Relaxed structures from a DFT study of interstitial H near the interface of Al2O3 on As-terminated In0.5Ga0.5As(001)

They can include metastable forms and reference structures, such as a clean host or a free molecule. Learned potentials proposed many of the starting structures, and made any amorphous part.

A periodic cell (Al58As56Ga24H5In24O81, net moment 1 μB), relaxed in r2SCAN:
248
Lattice="11.849 0 0 0 11.7451 0 -0.5169 -0.4714 31.2563" pbc="T T T"
As 4.052 4.759 0.12
As 8.153 7.646 0.275
As 1.574 1.275 0.374
As 8.451 1.788 0.386
As 10.609 4.739 0.394
H 5.258 5.648 0.374
H 2.606 2.377 0.496
As 0.634 6.4 0.472
As 3.542 9.349 0.601
As 9.678 9.557 0.659
In 6.01 2.717 1.303
In 5.851 8.642 1.558
Ga 2.905 11.412 1.749
In 11.611 2.753 1.765
Ga 8.686 11.568 1.81
Ga 2.623 5.678 1.867
Ga 9.012 5.84 1.897
In 11.759 8.494 1.9
As 4.339 1.321 2.989
As 7.395 4.261 3.031
As 4.219 7.127 3.163
As 7.316 10.075 3.244
As 10.161 1.2 3.297
As 1.467 4.071 3.309
As 1.453 10.084 3.285
As 10.184 7.196 3.526
Ga 2.959 2.677 4.638
Ga 8.728 2.773 4.596
In 5.782 5.62 4.628
Ga 2.883 8.595 4.668
In 5.756 11.617 4.663
In -0.064 5.59 4.817
Ga 8.709 8.664 4.789
In 11.737 11.517 4.811
As 7.392 1.308 6.122
As 7.327 7.134 6.149
As 4.194 10.109 6.143
As 1.556 1.265 6.157
As 4.235 4.161 6.157
As 10.071 4.171 6.173
As 1.518 7.155 6.175
As 10.094 10.089 6.244
In -0.111 2.72 7.597
Ga 2.853 5.657 7.6
Ga 8.719 5.694 7.614
In 5.774 8.632 7.633
Ga 8.736 11.598 7.629
In 5.812 2.724 7.66
In -0.125 8.587 7.661
Ga 2.851 11.537 7.655
As 4.206 1.259 9.133
As 10.122 1.283 9.082
As 1.459 4.225 9.068
As 7.373 4.244 9.113
As 4.18 7.13 9.076
As 10.082 7.141 9.109
As 1.466 10.084 9.115
As 7.376 10.123 9.09
Ga 2.82 2.763 10.539
Ga 8.769 2.773 10.527
In 11.67 5.645 10.559
In 5.743 5.69 10.59
Ga 2.815 8.572 10.553
Ga 8.732 8.661 10.566
In -0.145 11.562 10.566
In 5.809 11.556 10.625
As 1.421 1.348 12.002
As 7.41 1.367 12.03
As 1.4 7.127 12.012
As 7.337 7.189 12.018
As 4.215 10.007 12.008
As 4.154 4.203 12.067
As 10.108 4.163 12.064
As 10.11 10.124 12.051
Ga 2.822 -0.194 13.31
Ga 8.687 5.676 13.411
Ga 8.797 -0.055 13.49
Ga 2.701 5.632 13.494
In -0.157 8.615 13.512
In -0.137 2.747 13.617
In 5.824 2.802 13.56
In 5.782 8.598 13.613
As 4.157 1.218 14.795
As 1.446 10.223 14.823
As 4.027 7.077 14.947
As 9.992 7.112 14.877
As 7.441 10.242 14.895
As 7.334 4.392 15.058
As 10.147 1.31 15.162
As 1.408 4.216 15.154
Ga 2.865 8.829 16.273
Ga 8.807 8.755 16.322
In 5.646 -0.233 16.364
Ga 2.793 2.486 16.419
Ga 8.71 2.909 16.469
In 11.54 5.758 16.492
In 5.54 5.69 16.595
In -0.073 11.481 16.628
As 0.772 7.947 17.509
As 6.595 7.959 17.509
H 8.424 0.312 17.747
As 2.128 0.559 17.806
As 7.318 1.35 17.761
As 4.554 3.488 17.782
As 10.659 9.435 17.941
As 4.673 9.584 17.861
As 9.961 4.515 18.243
H 1.102 7.66 18.961
Al 2.977 3.977 19.426
O 9.59 -0.24 19.739
O 1.374 4.684 19.73
Al -0.196 3.759 19.85
O 6.857 5.912 19.824
Al 6.898 7.864 19.905
O -0.027 1.972 19.955
Al 8.611 5.728 19.975
Al 1.551 1.071 20.086
Al 7.444 1.759 20.183
O 6.917 9.637 20.184
O 4.505 0.389 20.303
O 8.748 7.506 20.402
Al 10.379 1.06 20.493
O 9.11 2.345 20.517
O 3.789 5.195 20.539
Al 8.309 10.688 20.519
Al 5.603 10.849 20.613
Al 4.485 2.01 20.721
O 2.712 2.529 20.654
O 6.093 2.827 20.691
Al 5.447 5.771 20.867
O 7.105 0.188 20.95
Al 2.096 5.877 21.015
O 5.426 7.539 21.072
O 1.118 -0.093 21.297
O 2.603 7.553 21.393
O 11.116 3.881 21.575
O 8.716 4.981 21.608
O 0.35 6.423 21.563
Al 9.818 8.273 21.659
O -0.338 8.924 21.844
O 9.098 9.899 21.891
Al 9.301 3.339 22.008
Al 4.117 8.343 21.994
O 4.699 10.064 22
O 10.475 0.754 22.273
Al 6.157 3.356 22.446
O 6.208 5.157 22.396
Al 1.047 7.876 22.378
Al 0.614 10.428 22.379
O 4.398 2.691 22.47
O 1.952 4.796 22.472
O 7.767 2.57 22.65
Al 0.148 5.025 22.597
Al 2.69 3.227 22.684
Al 7.892 5.929 22.921
O 9.269 7.19 22.987
O 1.89 9.416 23.041
Al 9.696 10.886 23.234
Al 11.389 1.874 23.312
O 1.217 2.459 23.269
Al 4.754 11.007 23.564
O 10.067 3.013 23.662
O 4.079 7.737 23.699
O 5.852 0.768 23.757
O 11.379 10.756 23.835
O 8.443 0.08 24.035
Al 7.417 1.529 24.047
O 3.496 0.549 24.098
O 1.215 7.284 24.063
O 7.065 7.115 24.184
O 6.094 3.163 24.298
O 11.387 5.201 24.275
Al 4.606 1.974 24.431
O 8.275 4.881 24.39
O 6.095 10.037 24.355
Al 2.553 8.565 24.545
O 9.014 9.488 24.527
O 3.205 3.341 24.583
Al 8.769 7.764 24.607
Al 5.379 7.202 24.757
O 3.716 9.995 24.834
Al 9.925 4.307 24.878
O -0.044 1.442 24.991
Al 7.667 10.494 24.961
Al 6.663 4.604 25.132
Al 1.5 2.451 25.155
O 5.122 5.496 25.268
Al 0.806 6.039 25.292
Al -0.161 -0.235 25.399
Al 2.98 -0.258 25.652
Al 3.587 4.655 25.779
O 7.809 1.659 25.876
O 2.484 5.959 25.9
O 9.497 7.018 25.963
Al 5.273 9.875 25.97
O 1.311 10.819 26.011
O 0.943 3.795 26.144
O 2.424 1.365 26.232
O 4.91 2.038 26.275
O 5.296 8.115 26.28
O 2.181 8.484 26.301
O 9.821 3.467 26.426
O 10.293 0.082 26.48
Al 9.461 1.685 26.61
O 7.053 10.28 26.593
O 6.81 4.08 26.781
O 0.267 6.727 26.843
O 4.386 11.168 26.837
Al 6.506 2.326 26.896
Al 10.577 7.564 27.199
O 11.112 9.275 27.244
Al 1.097 9.574 27.343
O 3.407 3.909 27.428
Al 2.111 7.016 27.436
Al 3.442 2.097 27.491
Al 1.076 3.735 27.898
Al 5.19 7.654 28.012
Al 10.55 10.831 27.972
O 3.797 6.595 28.206
Al 9.654 3.739 28.287
Al 7.616 10.067 28.267
O 9.299 1.976 28.363
Al 6.723 4.879 28.351
O 6.567 6.615 28.397
O 8.326 8.519 28.425
O 1.755 2.17 28.535
O 0.347 11.148 28.492
O 6.807 2.105 28.612
O 11.321 4.15 28.628
O 1.628 5.377 28.634
Al 4.702 11.274 28.603
O 1.733 8.468 28.651
O 4.683 9.204 28.726
O 8.988 11.147 28.692
O 8.437 4.95 28.759
O 10.319 6.802 28.804
O 4.35 1.383 28.86
Al 3.56 4.981 28.959
O 6.48 11.243 29.005
Al 8.41 6.893 29.078
O 2.914 11.048 29.102
O 5.323 4.196 29.152
Al 1.53 0.497 29.251
Al 7.961 0.837 29.272
Al -0.114 5.771 29.315
Al 3.048 9.293 29.543
Al 5.44 2.477 29.768
H 9.514 9.375 30.478

A periodic cell (Al58As56Ga24H5In24O81, charge +1), relaxed in r2SCAN:
248
Lattice="11.849 0 0 0 11.7451 0 -0.5169 -0.4714 31.2563" pbc="T T T"
As 7.929 2.062 0.227
As 4.153 4.731 0.198
As 8.104 7.73 0.251
As 1.543 1.32 0.357
As 10.603 4.837 0.382
H 5.253 5.764 0.394
H 2.597 2.398 0.484
As 0.65 6.48 0.467
As 3.477 9.367 0.617
As 9.579 9.688 0.637
In 5.787 8.688 1.57
Ga 8.456 -0.02 1.72
In 5.741 2.966 1.69
Ga 2.822 11.437 1.738
In 11.617 2.86 1.754
Ga 2.61 5.707 1.887
Ga 8.989 5.952 1.87
In 11.682 8.58 1.879
As 4.191 1.322 3.094
As 10.029 1.304 3.144
As 7.394 4.428 3.131
As 4.17 7.176 3.182
As 7.241 10.154 3.221
As 1.431 4.133 3.336
As 1.379 10.142 3.283
As 10.143 7.277 3.525
Ga 8.686 2.84 4.605
Ga 2.856 2.722 4.719
In 5.716 5.728 4.715
Ga 2.814 8.648 4.673
In 11.606 11.608 4.717
In 5.708 11.654 4.715
In 11.734 5.663 4.825
Ga 8.662 8.748 4.782
As 7.354 1.371 6.122
As 1.43 1.295 6.153
As 4.18 4.207 6.183
As 10.034 4.226 6.174
As 1.471 7.21 6.186
As 7.292 7.232 6.175
As 4.128 10.146 6.156
As 10.045 10.171 6.225
Ga 8.693 -0.088 7.639
In 11.682 2.779 7.631
Ga 2.806 5.71 7.622
Ga 8.677 5.75 7.62
In 5.772 2.774 7.681
In 5.722 8.701 7.672
In 11.676 8.659 7.655
Ga 2.771 11.579 7.652
As 4.152 1.296 9.116
As 10.078 1.328 9.096
As 1.42 4.275 9.081
As 7.339 4.294 9.117
As 4.142 7.173 9.089
As 10.047 7.196 9.099
As 1.419 10.127 9.125
As 7.341 10.184 9.102
Ga 2.787 2.803 10.544
Ga 8.731 2.818 10.54
In 5.762 -0.137 10.632
In 11.666 -0.137 10.582
In 5.711 5.734 10.605
In 11.632 5.701 10.567
Ga 2.777 8.613 10.565
Ga 8.698 8.705 10.572
As 1.397 1.384 12.005
As 7.376 1.406 12.032
As 1.371 7.167 12.019
As 7.314 7.227 12.022
As 4.187 10.042 12.009
As 4.129 4.234 12.069
As 10.083 4.203 12.063
As 10.082 10.156 12.056
Ga 2.799 -0.162 13.315
Ga 8.666 5.71 13.416
Ga 8.768 -0.023 13.492
Ga 2.679 5.666 13.496
In -0.182 8.651 13.526
In -0.158 2.786 13.619
In 5.801 2.838 13.572
In 5.759 8.634 13.62
As 4.143 1.242 14.796
As 1.433 10.25 14.829
As 4.012 7.106 14.947
As 9.975 7.137 14.883
As 7.422 10.27 14.899
As 7.324 4.42 15.062
As 10.134 1.333 15.152
As 1.396 4.246 15.151
Ga 8.79 8.78 16.325
Ga 2.852 8.853 16.282
In 5.629 -0.207 16.374
Ga 2.785 2.516 16.416
Ga 8.704 2.926 16.465
In 11.532 5.781 16.491
In -0.087 -0.238 16.631
In 5.525 5.713 16.592
As 0.76 7.969 17.508
As 6.586 7.973 17.508
H 8.425 0.321 17.727
As 2.128 0.58 17.793
As 7.322 1.361 17.757
As 4.564 3.499 17.767
As 10.647 9.458 17.942
As 4.671 9.601 17.871
As 9.981 4.505 18.235
H 1.089 7.68 18.959
Al 2.998 3.968 19.427
O 9.599 -0.244 19.734
O 1.396 4.675 19.737
Al -0.173 3.748 19.848
O 6.873 5.901 19.814
Al 6.915 7.851 19.9
O -0.003 1.961 19.962
Al 8.628 5.714 19.955
Al 1.576 1.062 20.084
Al 7.466 1.75 20.179
O 6.934 9.622 20.183
O 4.512 0.374 20.302
O 8.768 7.488 20.39
Al 10.401 1.048 20.488
O 9.137 2.334 20.511
O 3.812 5.177 20.549
Al 8.324 10.675 20.514
Al 5.614 10.832 20.598
Al 4.506 1.991 20.729
O 2.736 2.521 20.666
O 6.107 2.815 20.69
O 7.118 0.176 20.941
Al 5.47 5.755 20.865
Al 2.119 5.858 21.025
O 5.45 7.522 21.077
O 1.155 -0.111 21.291
O 2.624 7.534 21.403
O 11.141 3.871 21.576
O 8.74 4.964 21.586
O 0.374 6.406 21.583
Al 9.847 8.252 21.642
O -0.308 8.907 21.845
O 9.126 9.874 21.875
Al 9.335 3.33 21.998
Al 4.139 8.327 21.993
O 4.721 10.047 21.995
O 10.505 0.729 22.268
Al 6.184 3.342 22.444
O 6.24 5.143 22.396
Al 1.072 7.857 22.392
Al 0.656 10.41 22.369
O 4.423 2.665 22.482
O 1.976 4.772 22.481
O 7.795 2.557 22.63
Al 0.177 5.002 22.608
Al 2.706 3.198 22.677
Al 7.93 5.911 22.898
O 9.296 7.169 22.974
O 1.922 9.397 23.047
Al 9.744 10.855 23.209
Al 11.415 1.846 23.317
O 1.242 2.424 23.281
Al 4.786 10.983 23.556
O 5.89 0.747 23.74
O 10.097 2.993 23.657
O 4.105 7.726 23.703
O 11.42 10.738 23.828
O 8.473 0.024 23.998
Al 7.474 1.481 23.994
O 3.528 0.521 24.096
O 1.239 7.273 24.086
O 7.099 7.07 24.212
O 6.12 3.158 24.299
O 11.434 5.171 24.296
O 6.126 10.002 24.347
Al 4.633 1.953 24.399
O 8.319 4.863 24.362
Al 2.586 8.55 24.549
O 9.061 9.444 24.525
O 3.224 3.311 24.586
Al 8.817 7.721 24.607
Al 5.405 7.197 24.761
O 3.753 9.974 24.842
Al 9.956 4.291 24.872
Al 7.708 10.446 24.936
O -0.03 1.422 25.008
Al 6.686 4.639 25.081
Al 1.535 2.418 25.169
O 5.127 5.492 25.246
Al 0.833 6.032 25.314
Al -0.126 -0.266 25.395
Al 3.017 -0.284 25.655
O 7.904 1.668 25.791
Al 3.619 4.624 25.772
O 2.506 5.918 25.929
O 9.568 6.971 25.952
Al 5.312 9.856 25.967
O 1.345 10.782 26.009
O 4.943 1.983 26.236
O 0.99 3.742 26.185
O 2.459 1.328 26.252
O 5.328 8.098 26.299
O 2.227 8.446 26.311
O 9.868 3.459 26.428
O 10.326 0.042 26.48
Al 9.532 1.67 26.58
O 7.102 10.266 26.577
Al 6.56 2.34 26.732
O 6.829 4.102 26.732
O 0.311 6.685 26.901
O 4.419 11.131 26.853
Al 10.605 7.539 27.215
O 11.154 9.244 27.258
Al 1.138 9.535 27.339
O 3.518 3.869 27.424
Al 3.518 2.054 27.489
Al 2.166 6.981 27.454
Al 1.107 3.682 27.93
Al 5.222 7.626 28.029
Al 10.597 10.808 27.974
O 3.847 6.54 28.245
Al 7.67 10.03 28.244
Al 9.696 3.715 28.272
Al 6.763 4.847 28.327
O 9.373 1.94 28.354
O 6.886 2.034 28.406
O 6.599 6.583 28.409
O 8.384 8.481 28.382
O 0.39 11.126 28.498
O 1.834 2.144 28.559
Al 4.75 11.231 28.612
O 11.358 4.119 28.652
O 8.471 4.916 28.747
O 1.699 5.296 28.681
O 1.777 8.436 28.659
O 9.034 11.121 28.714
O 10.342 6.771 28.816
O 4.711 9.169 28.762
O 4.432 1.349 28.882
Al 3.63 4.898 28.952
O 6.535 11.193 28.994
Al 8.439 6.864 29.069
O 2.958 11.035 29.124
Al 7.988 0.82 29.178
O 5.424 4.106 29.199
Al 1.573 0.475 29.252
Al -0.069 5.752 29.298
Al 3.07 9.278 29.56
Al 5.657 2.361 29.678
H 9.473 9.421 30.458

A periodic cell (Al58As56Ga24H5In24O81, charge +1), relaxed in r2SCAN:
248
Lattice="11.849 0 0 0 11.7451 0 -0.5169 -0.4714 31.2563" pbc="T T T"
As 0.934 0.747 0.244
As 7.937 1.97 0.168
As 4.194 4.73 0.192
As 8.136 7.76 0.243
H 5.279 5.789 0.325
As 4.468 10.582 0.283
As 10.683 4.894 0.384
As 0.696 6.551 0.437
As 9.641 9.704 0.607
In -0.015 2.819 1.549
In 5.849 8.791 1.582
Ga 2.762 11.696 1.627
In 5.782 3.057 1.715
Ga 8.604 0.001 1.753
Ga 2.631 5.74 1.835
Ga 9.069 6.004 1.86
In 11.739 8.648 1.866
As 10.131 1.437 3.086
As 4.184 1.451 3.082
As 7.475 4.491 3.105
As 4.163 7.3 3.058
As 1.527 10.184 3.18
As 7.326 10.217 3.236
As 1.459 4.176 3.284
As 10.196 7.354 3.514
Ga 8.752 2.88 4.588
In 5.764 5.853 4.604
In 11.703 11.672 4.592
In 5.723 -0.017 4.653
Ga 2.91 2.848 4.713
Ga 2.858 8.725 4.657
In -0.076 5.707 4.777
Ga 8.732 8.833 4.791
As 1.482 1.36 6.1
As 7.378 1.432 6.081
As 4.243 4.348 6.134
As 1.513 7.261 6.145
As 7.335 7.303 6.137
As 4.18 10.212 6.13
As 10.078 4.286 6.152
As 10.146 10.269 6.175
Ga 2.807 -0.095 7.615
Ga 8.743 -0.023 7.588
In -0.124 2.822 7.594
In 5.807 2.862 7.626
Ga 2.846 5.789 7.603
Ga 8.709 5.805 7.589
In -0.124 8.723 7.617
In 5.766 8.761 7.647
As 1.457 4.33 9.045
As 4.189 1.375 9.071
As 10.108 1.391 9.069
As 7.371 4.355 9.092
As 4.178 7.244 9.074
As 10.083 7.26 9.059
As 1.459 10.191 9.096
As 7.392 10.246 9.063
Ga 2.813 2.858 10.518
Ga 8.756 2.873 10.519
In 11.657 5.752 10.53
Ga 2.807 8.679 10.546
Ga 8.732 8.759 10.545
In -0.159 -0.087 10.554
In 5.795 -0.075 10.584
In 5.736 5.787 10.584
As 1.419 1.436 11.981
As 7.397 1.456 12.012
As 4.152 4.285 12.05
As 10.105 4.261 12.04
As 1.392 7.22 11.989
As 7.342 7.279 11.999
As 4.22 10.109 11.981
As 10.109 10.205 12.039
Ga 2.817 -0.112 13.295
Ga 8.68 5.756 13.405
Ga 8.781 0.018 13.476
Ga 2.692 5.716 13.473
In -0.165 8.688 13.51
In -0.148 2.83 13.597
In 5.813 2.878 13.556
In 5.779 8.684 13.592
As 4.153 1.284 14.788
As 1.454 10.289 14.81
As 4.029 7.155 14.922
As 9.991 7.177 14.878
As 7.437 10.308 14.89
As 10.142 1.375 15.137
As 1.403 4.291 15.131
As 7.331 4.457 15.052
Ga 8.804 8.817 16.322
Ga 2.866 8.888 16.272
In 5.636 -0.175 16.363
Ga 2.789 2.565 16.4
Ga 8.703 2.957 16.461
In 11.537 5.812 16.491
In -0.077 -0.204 16.606
In 5.521 5.749 16.578
As 0.776 8.001 17.501
As 6.599 7.996 17.512
H 8.422 0.355 17.743
As 2.127 0.625 17.783
As 7.313 1.392 17.756
As 4.548 3.543 17.768
As 10.665 9.495 17.936
As 4.688 9.629 17.869
As 9.977 4.517 18.231
H 1.114 7.72 18.952
Al 2.971 3.926 19.453
O 9.567 -0.268 19.765
Al -0.2 3.719 19.846
O 1.371 4.638 19.767
O 6.845 5.883 19.817
Al 6.888 7.826 19.911
O -0.045 1.93 19.968
Al 8.604 5.699 19.96
Al 1.531 1.026 20.081
Al 7.409 1.736 20.187
O 6.907 9.587 20.225
O 4.448 0.311 20.353
O 8.751 7.469 20.398
Al 10.353 1.039 20.507
O 9.084 2.323 20.505
Al 8.289 10.651 20.539
O 3.777 5.129 20.588
Al 5.575 10.785 20.621
O 2.686 2.467 20.706
O 6.026 2.77 20.716
Al 4.442 1.92 20.801
O 7.073 0.153 20.937
Al 5.435 5.721 20.863
Al 2.099 5.802 21.076
O 5.419 7.486 21.09
O 1.116 -0.154 21.285
O 2.611 7.475 21.472
O 11.094 3.848 21.568
O 8.691 4.955 21.597
O 0.366 6.379 21.622
Al 9.831 8.221 21.657
O -0.324 8.871 21.9
O 9.109 9.842 21.892
Al 9.287 3.32 21.989
O 4.713 9.992 22.042
Al 4.127 8.272 22.051
O 10.436 0.748 22.296
O 6.184 5.112 22.399
Al 0.654 10.377 22.392
O 4.361 2.602 22.534
Al 6.122 3.315 22.465
O 1.904 4.663 22.511
Al 1.061 7.82 22.455
O 7.747 2.544 22.622
Al 0.121 4.968 22.607
Al 2.633 3.096 22.749
Al 7.856 5.904 22.903
O 9.277 7.133 22.981
O 1.899 9.362 23.106
Al 9.721 10.829 23.216
Al 11.302 1.822 23.41
O 1.175 2.277 23.423
Al 4.785 10.931 23.596
O 10.038 3.036 23.662
O 5.876 0.707 23.753
O 4.087 7.67 23.76
O 11.409 10.787 23.824
O 8.433 -0.023 23.977
Al 7.464 1.447 23.971
O 3.521 0.455 24.138
O 7.073 7.1 24.18
O 1.23 7.241 24.157
O 6.071 3.111 24.314
O 11.425 5.157 24.293
Al 4.614 1.891 24.438
O 8.236 4.866 24.372
O 6.124 9.981 24.417
O 3.186 3.254 24.639
Al 8.794 7.696 24.604
Al 2.556 8.509 24.636
O 9.044 9.418 24.58
Al 9.899 4.384 24.849
Al 5.405 7.149 24.792
O 3.742 9.911 24.882
Al 7.705 10.446 25.003
O -0.31 1.456 25.198
Al 6.669 4.531 25.153
Al 1.485 2.391 25.255
O 5.149 5.441 25.319
Al 0.84 5.944 25.344
Al -0.199 -0.333 25.449
Al 2.98 -0.354 25.679
O 7.994 1.689 25.722
Al 3.62 4.567 25.819
O 9.577 6.888 25.913
O 2.516 5.873 25.955
Al 5.285 9.815 26.012
O 1.304 10.726 25.984
O 0.964 3.734 26.229
O 2.411 1.266 26.272
O 4.957 1.886 26.276
O 5.367 8.052 26.33
O 10.16 -0.126 26.423
Al 9.725 1.683 26.386
O 9.871 3.541 26.373
O 2.221 8.425 26.432
Al 6.617 2.181 26.729
O 7.054 10.347 26.655
O 6.839 3.958 26.79
O 0.302 6.58 26.932
O 4.369 11.058 26.904
Al 10.614 7.468 27.188
O 11.148 9.161 27.27
O 3.504 3.76 27.449
Al 3.502 1.939 27.527
Al 2.134 6.913 27.501
Al 1.155 9.585 27.471
Al 10.469 10.694 27.923
Al 1.1 3.637 27.979
Al 5.166 7.519 28.03
O 9.566 1.977 28.226
Al 9.735 3.778 28.163
O 3.836 6.402 28.242
O 8.352 8.445 28.342
Al 7.643 9.992 28.272
O 6.96 1.666 28.353
Al 6.748 4.748 28.37
O 6.558 6.491 28.448
O 0.215 11.165 28.373
O 1.796 2.081 28.585
O 11.361 4.125 28.659
O 8.464 4.868 28.743
O 1.71 5.223 28.717
O 4.458 8.99 28.708
Al 4.454 11 28.693
O 8.95 11.127 28.748
O 10.306 6.731 28.793
O 1.628 8.26 28.785
O 2.595 10.811 28.843
O 4.376 1.14 28.918
Al 3.604 4.781 28.971
Al 8.421 6.828 29.068
Al 8.403 1.039 29.21
O 5.482 3.844 29.188
O 6.279 10.74 29.191
Al 1.37 0.432 29.279
Al -0.069 5.76 29.289
Al 5.725 2.082 29.619
Al 2.905 9.142 29.633
H 6.256 10.642 30.16
H 9.559 9.436 30.438

A periodic cell (Al58As56Ga24H5In24O81, charge +1), relaxed in r2SCAN:
248
Lattice="11.849 0 0 0 11.7451 0 -0.5169 -0.4714 31.2563" pbc="T T T"
H 5.196 11.192 0.053
As 0.942 0.749 0.226
As 7.934 2.072 0.224
As 4.117 4.684 0.184
As 8.127 7.708 0.268
As 10.639 4.838 0.387
H 5.201 5.734 0.381
As 0.653 6.508 0.448
As 9.578 9.696 0.627
As 4.207 10.159 0.58
In 11.786 2.772 1.562
Ga 8.521 0.011 1.736
In 5.746 2.978 1.673
In 5.943 8.568 1.753
Ga 2.625 11.696 1.754
Ga 2.573 5.666 1.854
Ga 9.031 5.94 1.88
In 11.666 8.606 1.864
As 4.153 1.408 3.103
As 10.082 1.393 3.099
As 7.403 4.438 3.111
As 4.11 7.192 3.129
As 1.433 10.12 3.24
As 1.398 4.122 3.312
As 7.311 10.201 3.276
As 10.152 7.303 3.53
Ga 8.703 2.847 4.59
In 11.625 11.634 4.636
In 5.677 -0.064 4.688
Ga 2.859 2.796 4.732
In 5.728 5.764 4.666
Ga 2.817 8.674 4.69
In 11.728 5.667 4.803
Ga 8.702 8.785 4.818
As 1.436 1.311 6.121
As 7.344 1.391 6.095
As 10.031 4.243 6.167
As 4.194 4.274 6.176
As 1.473 7.211 6.172
As 7.294 7.259 6.158
As 4.136 10.166 6.156
As 10.099 10.216 6.217
Ga 8.7 -0.061 7.614
In 11.686 2.786 7.61
Ga 2.81 5.742 7.629
Ga 8.673 5.766 7.608
In 11.695 8.679 7.648
Ga 2.766 11.608 7.638
In 5.779 2.807 7.658
In 5.732 8.719 7.67
As 4.154 1.327 9.095
As 10.074 1.353 9.085
As 1.419 4.289 9.065
As 7.338 4.317 9.111
As 4.144 7.203 9.091
As 10.048 7.219 9.08
As 1.427 10.151 9.12
As 7.353 10.209 9.085
Ga 2.785 2.823 10.534
Ga 8.73 2.84 10.534
In 5.764 -0.111 10.611
In 11.66 -0.118 10.57
In 11.628 5.718 10.551
In 5.708 5.754 10.601
Ga 2.78 8.641 10.566
Ga 8.702 8.725 10.562
As 1.394 1.403 11.994
As 7.373 1.425 12.024
As 1.367 7.185 12.006
As 7.315 7.248 12.013
As 4.193 10.07 12
As 10.081 4.226 12.056
As 4.126 4.252 12.062
As 10.081 10.174 12.05
Ga 2.796 -0.141 13.308
Ga 8.662 5.729 13.413
Ga 8.762 -0.007 13.487
Ga 2.673 5.684 13.488
In -0.186 8.664 13.521
In -0.163 2.803 13.611
In 5.796 2.854 13.567
In 5.759 8.654 13.611
As 4.137 1.259 14.793
As 1.432 10.264 14.82
As 4.009 7.124 14.935
As 9.972 7.153 14.883
As 7.418 10.286 14.897
As 10.129 1.349 15.145
As 1.39 4.263 15.144
As 7.319 4.435 15.058
Ga 8.786 8.794 16.326
Ga 2.849 8.867 16.277
In 5.621 -0.194 16.371
Ga 2.778 2.534 16.412
Ga 8.698 2.94 16.464
In 11.525 5.793 16.493
In -0.09 -0.225 16.621
In 5.516 5.728 16.586
As 0.76 7.981 17.506
As 6.583 7.981 17.512
H 8.417 0.333 17.725
As 2.122 0.594 17.788
As 7.313 1.373 17.754
As 4.552 3.519 17.765
As 10.647 9.472 17.937
As 4.669 9.61 17.868
As 9.976 4.508 18.237
H 1.093 7.695 18.957
Al 2.987 3.963 19.437
O 9.581 -0.25 19.733
O 1.384 4.668 19.75
O 6.859 5.896 19.821
Al -0.184 3.74 19.854
Al 6.901 7.842 19.908
O -0.017 1.952 19.963
Al 8.616 5.707 19.961
Al 1.562 1.052 20.085
Al 7.449 1.744 20.18
O 6.918 9.611 20.194
O 4.492 0.359 20.309
O 8.758 7.481 20.395
Al 10.384 1.042 20.486
O 9.12 2.329 20.509
Al 8.308 10.666 20.516
O 3.798 5.167 20.564
Al 5.597 10.82 20.605
Al 4.488 1.974 20.745
O 2.724 2.51 20.671
O 6.086 2.802 20.696
O 7.101 0.168 20.938
Al 5.455 5.747 20.874
Al 2.105 5.846 21.043
O 5.433 7.513 21.087
O 1.144 -0.125 21.29
O 2.608 7.52 21.421
O 11.127 3.861 21.581
O 8.725 4.953 21.589
O 0.362 6.394 21.609
Al 9.838 8.242 21.649
O -0.317 8.894 21.858
O 9.116 9.866 21.873
Al 9.321 3.318 22.001
Al 4.122 8.315 22.011
O 4.706 10.034 22.004
O 10.486 0.727 22.267
Al 6.168 3.328 22.45
O 6.226 5.129 22.403
Al 1.06 7.844 22.419
Al 0.651 10.398 22.375
O 4.406 2.649 22.492
O 1.961 4.756 22.497
O 7.78 2.545 22.632
Al 0.161 4.984 22.622
Al 2.691 3.182 22.693
Al 7.916 5.899 22.904
O 9.285 7.155 22.978
O 1.911 9.385 23.066
Al 9.734 10.849 23.205
Al 11.397 1.831 23.327
O 1.228 2.402 23.293
Al 4.776 10.967 23.566
O 5.877 0.732 23.743
O 10.083 2.984 23.661
O 4.086 7.712 23.719
O 11.408 10.741 23.821
O 8.46 0.011 23.995
Al 7.461 1.467 23.995
O 3.517 0.503 24.105
O 1.221 7.273 24.124
O 7.087 7.059 24.213
O 6.106 3.141 24.304
O 11.425 5.156 24.311
Al 4.619 1.935 24.409
O 8.304 4.85 24.368
O 6.119 9.989 24.352
O 9.054 9.431 24.525
O 3.208 3.293 24.597
Al 8.807 7.71 24.609
Al 2.566 8.547 24.586
Al 5.392 7.179 24.763
Al 9.941 4.279 24.878
O 3.749 9.955 24.856
Al 7.703 10.434 24.938
O -0.055 1.414 25.025
Al 6.673 4.62 25.086
Al 1.518 2.401 25.183
O 5.115 5.474 25.253
Al 0.823 6.012 25.337
Al -0.135 -0.283 25.397
Al 3.006 -0.302 25.661
O 7.893 1.651 25.791
Al 3.605 4.606 25.782
O 2.498 5.907 25.948
O 9.56 6.958 25.954
Al 5.309 9.84 25.973
O 1.342 10.738 25.96
O 4.925 1.965 26.246
O 0.984 3.728 26.201
O 2.438 1.306 26.265
O 5.326 8.078 26.301
O 9.854 3.443 26.43
O 2.227 8.437 26.368
O 10.303 0.013 26.471
Al 9.525 1.649 26.573
O 7.097 10.251 26.58
Al 6.547 2.318 26.734
O 6.815 4.08 26.735
O 0.301 6.664 26.93
O 4.418 11.119 26.857
Al 10.595 7.525 27.22
O 11.146 9.22 27.277
O 3.506 3.847 27.432
Al 1.13 9.555 27.372
Al 3.494 2.031 27.507
Al 2.154 6.959 27.484
Al 1.1 3.66 27.947
Al 5.218 7.596 28.023
Al 10.595 10.796 27.975
Al 7.661 10.018 28.247
Al 9.687 3.693 28.272
Al 6.755 4.816 28.332
O 3.84 6.52 28.267
O 9.371 1.918 28.35
O 6.883 2.017 28.407
O 6.592 6.553 28.409
O 8.354 8.463 28.392
O 0.421 11.117 28.395
O 1.828 2.13 28.589
Al 4.743 11.239 28.612
O 11.347 4.102 28.652
O 1.69 5.282 28.688
O 1.767 8.422 28.728
O 9.027 11.103 28.714
O 8.461 4.89 28.752
O 10.316 6.753 28.815
O 4.703 9.136 28.754
O 4.428 1.335 28.893
Al 3.623 4.87 28.957
O 6.525 11.179 28.997
Al 8.422 6.841 29.06
O 2.933 11.026 29.09
Al 7.994 0.807 29.181
O 5.415 4.085 29.208
Al 1.527 0.465 29.315
Al -0.091 5.738 29.287
Al 3.079 9.288 29.529
Al 5.659 2.342 29.683
H 9.471 9.412 30.448
